Relaxed structures: Pm-3m KZnF3(100) on F-43m CuI(110)

3 cells of KZnF3(100) on 2 of CuI(110), with [010] along [1-10]; the film is strained by +4.9% and −1.1% in the plane and −1.0% along its normal. The learned potential PET-MAD placed the film on the substrate, for up to three pairs of terminations. DFT then relaxed up to 6 Å on each side of the interface, with the rest of the substrate held and the rest of the film rigid, and the same atoms of each slab alone.

The interface (18 Cu, 45 F, 18 I, 15 K and 15 Zn atoms), relaxed in r2SCAN+rVV10:
111
Lattice="4.2321 0 0 0 11.9703 0 0 0 51.2" pbc="T T F"
I 2.1 1.431 6.803
I 2.1 7.417 6.803
Cu 4.214 0.667 7.994
Cu 4.214 6.653 7.994
Cu 2.138 2.717 8.985
Cu 2.138 8.703 8.985
I 0.013 4.346 9.117
I 0.013 10.332 9.117
Cu 0.006 5.941 11.118
Cu 0.006 11.926 11.118
I 2.12 1.448 11.24
I 2.12 7.434 11.24
Cu 2.116 2.993 13.314
I 0 4.489 13.314
Cu 2.116 8.978 13.314
I 0 10.474 13.314
Cu 0 0 15.43
I 2.116 1.496 15.43
Cu 0 5.985 15.43
I 2.116 7.481 15.43
Cu 2.116 2.993 17.547
I 0 4.489 17.547
Cu 2.116 8.978 17.547
I 0 10.474 17.547
I 2.124 1.362 19.577
I 2.144 7.481 19.636
Cu 0.044 5.976 19.798
Cu 0.01 11.848 19.77
Cu 2.165 2.781 21.7
I 0.06 4.242 21.68
Cu 1.876 8.891 21.832
I 4.098 10.46 21.944
Cu 0.422 6.69 22.383
I 2.505 7.225 23.705
I 2.106 1.486 23.895
Cu 4.22 0.013 24.133
F 4.231 10.92 25.955
F 2.126 4.763 26.371
F 2.102 8.851 26.448
F 0.004 2.717 26.51
Zn 2.121 2.768 26.455
F 0.025 6.803 26.52
Zn 2.101 6.762 26.458
Zn 2.12 10.761 26.481
F 2.118 0.69 26.772
F 2.122 2.843 28.444
K 0.005 4.757 28.357
F 2.137 6.777 28.429
K 0.005 0.831 28.478
K 0.006 8.696 28.451
F 2.128 10.626 28.451
F 2.125 0.766 30.394
F 0.009 2.759 30.437
Zn 2.125 2.775 30.431
F 2.127 4.765 30.441
Zn 2.127 6.746 30.432
F 0.012 6.753 30.416
F 0.01 10.745 30.418
Zn 2.126 10.736 30.439
F 2.127 8.738 30.456
K 0.01 0.766 32.418
F 2.127 2.761 32.418
K 0.01 4.756 32.418
F 2.127 6.751 32.418
K 0.01 8.746 32.418
F 2.127 10.741 32.418
F 2.127 0.766 34.415
F 0.01 2.761 34.415
Zn 2.127 2.761 34.415
F 2.127 4.756 34.415
F 0.01 6.751 34.415
Zn 2.127 6.751 34.415
F 2.127 8.746 34.415
F 0.01 10.741 34.415
Zn 2.127 10.741 34.415
K 0.01 0.766 36.411
F 2.127 2.761 36.411
K 0.01 4.756 36.411
F 2.127 6.751 36.411
K 0.01 8.746 36.411
F 2.127 10.741 36.411
F 2.127 0.766 38.408
F 0.01 2.761 38.408
Zn 2.127 2.761 38.408
F 2.127 4.756 38.408
F 0.01 6.751 38.408
Zn 2.127 6.751 38.408
F 2.127 8.746 38.408
F 0.01 10.741 38.408
Zn 2.127 10.741 38.408
K 0.009 0.762 40.356
F 2.126 2.76 40.402
K 0.009 4.752 40.356
F 2.126 6.75 40.402
K 0.009 8.742 40.356
F 2.126 10.74 40.402
F 2.122 0.767 42.352
F 0.006 2.76 42.357
Zn 2.122 2.762 42.409
F 2.122 4.757 42.352
F 0.006 6.75 42.357
Zn 2.122 6.752 42.409
F 2.122 8.747 42.352
F 0.006 10.74 42.357
Zn 2.122 10.742 42.409
K 0.008 0.765 44.18
K 0.008 4.755 44.18
K 0.008 8.745 44.18
F 2.122 2.761 44.374
F 2.122 6.751 44.374
F 2.122 10.741 44.374

The strained slab of Pm-3m KZnF3(100) alone (45 F, 15 K and 15 Zn atoms), relaxed in r2SCAN+rVV10:
75
Lattice="4.2321 0 0 0 11.9703 0 0 0 32" pbc="T T F"
F 2.129 0.756 6.979
F 2.129 4.746 6.979
F 2.129 8.737 6.978
F 0.013 2.751 7.111
Zn 2.129 2.751 7.122
F 0.013 6.742 7.111
Zn 2.13 6.742 7.123
F 0.013 10.732 7.112
Zn 2.129 10.731 7.123
K 0.015 0.756 9.019
K 0.015 4.746 9.015
K 0.014 8.735 9.022
F 2.13 2.751 9.08
F 2.13 6.741 9.081
F 2.13 10.731 9.08
F 2.131 0.756 11.058
F 0.015 2.751 11.062
Zn 2.131 2.751 11.073
F 2.131 4.746 11.058
F 0.015 6.741 11.062
Zn 2.131 6.74 11.073
F 2.131 8.735 11.058
F 0.015 10.731 11.062
Zn 2.131 10.731 11.073
K 0.017 0.755 13.056
F 2.134 2.75 13.056
K 0.017 4.745 13.056
F 2.134 6.74 13.056
K 0.017 8.735 13.056
F 2.134 10.73 13.056
F 2.134 0.755 15.053
F 0.017 2.75 15.053
Zn 2.134 2.75 15.053
F 2.134 4.745 15.053
F 0.017 6.74 15.053
Zn 2.134 6.74 15.053
F 2.134 8.735 15.053
F 0.017 10.73 15.053
Zn 2.134 10.73 15.053
K 0.017 0.755 17.049
F 2.134 2.75 17.049
K 0.017 4.745 17.049
F 2.134 6.74 17.049
K 0.017 8.735 17.049
F 2.134 10.73 17.049
F 2.134 0.755 19.046
F 0.017 2.75 19.046
Zn 2.134 2.75 19.046
F 2.134 4.745 19.046
F 0.017 6.74 19.046
Zn 2.134 6.74 19.046
F 2.134 8.735 19.046
F 0.017 10.73 19.046
Zn 2.134 10.73 19.046
K 0.015 0.751 20.994
F 2.133 2.749 21.039
K 0.015 4.741 20.994
F 2.133 6.739 21.039
K 0.015 8.731 20.994
F 2.133 10.729 21.039
F 2.129 0.756 22.99
F 0.013 2.749 22.994
Zn 2.129 2.751 23.047
F 2.129 4.746 22.99
F 0.013 6.739 22.994
Zn 2.129 6.741 23.047
F 2.129 8.736 22.99
F 0.013 10.729 22.994
Zn 2.129 10.731 23.047
K 0.015 0.754 24.818
K 0.015 4.744 24.818
K 0.015 8.734 24.818
F 2.129 2.75 25.012
F 2.129 6.74 25.012
F 2.129 10.73 25.012

The interface (18 Cu, 45 F, 18 I, 15 K and 15 Zn atoms), relaxed in r2SCAN+rVV10:
111
Lattice="4.2321 0 0 0 11.9703 0 0 0 51.84" pbc="T T F"
I 2.1 1.431 6.797
I 2.1 7.417 6.797
Cu 4.214 0.667 7.988
Cu 4.214 6.653 7.988
Cu 2.138 2.717 8.979
Cu 2.138 8.703 8.979
I 0.013 4.346 9.111
I 0.013 10.332 9.111
Cu 0.006 5.941 11.112
Cu 0.006 11.926 11.112
I 2.12 1.448 11.234
I 2.12 7.434 11.234
Cu 2.116 2.993 13.308
I 0 4.489 13.308
Cu 2.116 8.978 13.308
I 0 10.474 13.308
Cu 0 0 15.425
I 2.116 1.496 15.425
Cu 0 5.985 15.425
I 2.116 7.481 15.425
Cu 2.116 2.993 17.541
I 0 4.489 17.541
Cu 2.116 8.978 17.541
I 0 10.474 17.541
I 2.131 1.442 19.613
I 2.126 7.384 19.584
Cu 0.019 5.908 19.788
Cu 0.03 11.927 19.795
I 4.128 10.248 21.72
I 4.124 4.34 21.803
Cu 1.891 8.609 21.831
Cu 1.887 2.701 21.869
Cu 0.348 0.623 22.665
Cu 0.25 6.681 22.807
I 2.434 1.304 23.924
I 2.336 7.431 24.034
F 3.479 3.832 27.029
F 3.542 7.805 27.004
F 3.492 11.821 27.004
K 1.316 1.855 27.247
K 1.342 5.791 27.213
K 1.369 9.825 27.167
F 3.468 1.833 29.047
F 1.358 3.831 29.046
Zn 3.47 3.831 28.987
F 3.479 5.826 29.041
F 1.382 7.822 29.014
Zn 3.494 7.82 28.967
F 3.485 9.814 29.01
F 1.365 11.805 29.021
Zn 3.478 11.807 28.967
K 1.366 1.827 31.02
F 3.481 3.83 30.986
K 1.368 5.832 31.015
F 3.494 7.827 30.978
K 1.371 9.811 31.005
F 3.484 11.801 30.978
F 3.486 1.834 32.967
F 1.37 3.829 32.967
Zn 3.486 3.829 32.967
F 3.486 5.824 32.967
F 1.37 7.819 32.967
Zn 3.486 7.819 32.967
F 3.486 9.814 32.967
F 1.37 11.809 32.967
Zn 3.486 11.809 32.967
K 1.37 1.834 34.964
F 3.486 3.829 34.964
K 1.37 5.824 34.964
F 3.486 7.819 34.964
K 1.37 9.814 34.964
F 3.486 11.809 34.964
F 3.486 1.834 36.96
F 1.37 3.829 36.96
Zn 3.486 3.829 36.96
F 3.486 5.824 36.96
F 1.37 7.819 36.96
Zn 3.486 7.819 36.96
F 3.486 9.814 36.96
F 1.37 11.809 36.96
Zn 3.486 11.809 36.96
K 1.37 1.834 38.957
F 3.486 3.829 38.957
K 1.37 5.824 38.957
F 3.486 7.819 38.957
K 1.37 9.814 38.957
F 3.486 11.809 38.957
F 3.482 1.835 40.946
F 1.367 3.829 40.945
Zn 3.482 3.83 40.944
F 3.482 5.825 40.946
F 1.367 7.82 40.945
Zn 3.482 7.821 40.944
F 3.482 9.815 40.946
F 1.367 11.81 40.945
Zn 3.482 11.811 40.944
F 3.482 3.829 42.934
F 3.482 7.819 42.934
F 3.482 11.809 42.934
K 1.364 1.834 42.998
K 1.364 5.824 42.998
K 1.364 9.814 42.998
F 1.363 3.832 44.902
Zn 3.479 3.831 44.902
F 1.363 7.822 44.902
Zn 3.479 7.821 44.902
F 1.363 11.812 44.902
Zn 3.479 11.811 44.902
F 3.477 1.835 45.024
F 3.477 5.825 45.024
F 3.477 9.815 45.024

The strained slab of Pm-3m KZnF3(100) alone (45 F, 15 K and 15 Zn atoms), relaxed in r2SCAN+rVV10:
75
Lattice="4.2321 0 0 0 11.9703 0 0 0 32" pbc="T T F"
F 3.491 3.83 6.989
F 3.491 7.821 6.989
F 3.491 11.811 6.989
K 1.375 1.834 7.183
K 1.375 5.824 7.183
K 1.375 9.814 7.183
F 3.491 1.836 9.009
F 1.376 3.829 9.004
Zn 3.491 3.831 8.954
F 3.491 5.826 9.009
F 1.376 7.819 9.004
Zn 3.491 7.821 8.954
F 3.491 9.816 9.009
F 1.376 11.809 9.004
Zn 3.491 11.811 8.954
K 1.379 1.834 11.005
F 3.494 3.829 10.962
K 1.379 5.824 11.005
F 3.494 7.819 10.962
K 1.379 9.815 11.005
F 3.494 11.809 10.962
F 3.495 1.836 12.954
F 1.379 3.831 12.954
Zn 3.495 3.831 12.954
F 3.495 5.826 12.954
F 1.379 7.821 12.954
Zn 3.495 7.821 12.954
F 3.495 9.816 12.954
F 1.379 11.811 12.954
Zn 3.495 11.811 12.954
K 1.379 1.836 14.951
F 3.495 3.831 14.951
K 1.379 5.826 14.951
F 3.495 7.821 14.951
K 1.379 9.816 14.951
F 3.495 11.811 14.951
F 3.495 1.836 16.947
F 1.379 3.831 16.947
Zn 3.495 3.831 16.947
F 3.495 5.826 16.947
F 1.379 7.821 16.947
Zn 3.495 7.821 16.947
F 3.495 9.816 16.947
F 1.379 11.811 16.947
Zn 3.495 11.811 16.947
K 1.379 1.836 18.944
F 3.495 3.831 18.944
K 1.379 5.826 18.944
F 3.495 7.821 18.944
K 1.379 9.816 18.944
F 3.495 11.811 18.944
F 3.491 1.837 20.933
F 1.376 3.831 20.932
Zn 3.491 3.832 20.931
F 3.491 5.827 20.933
F 1.376 7.822 20.932
Zn 3.491 7.822 20.931
F 3.491 9.817 20.933
F 1.376 11.812 20.932
Zn 3.491 11.812 20.931
F 3.491 3.831 22.921
F 3.491 7.821 22.921
F 3.491 11.811 22.921
K 1.373 1.836 22.985
K 1.373 5.826 22.985
K 1.373 9.816 22.985
F 1.372 3.833 24.889
Zn 3.488 3.833 24.889
F 1.372 7.824 24.889
Zn 3.488 7.823 24.889
F 1.372 11.814 24.889
Zn 3.488 11.813 24.889
F 3.487 1.836 25.011
F 3.487 5.827 25.011
F 3.487 9.816 25.011
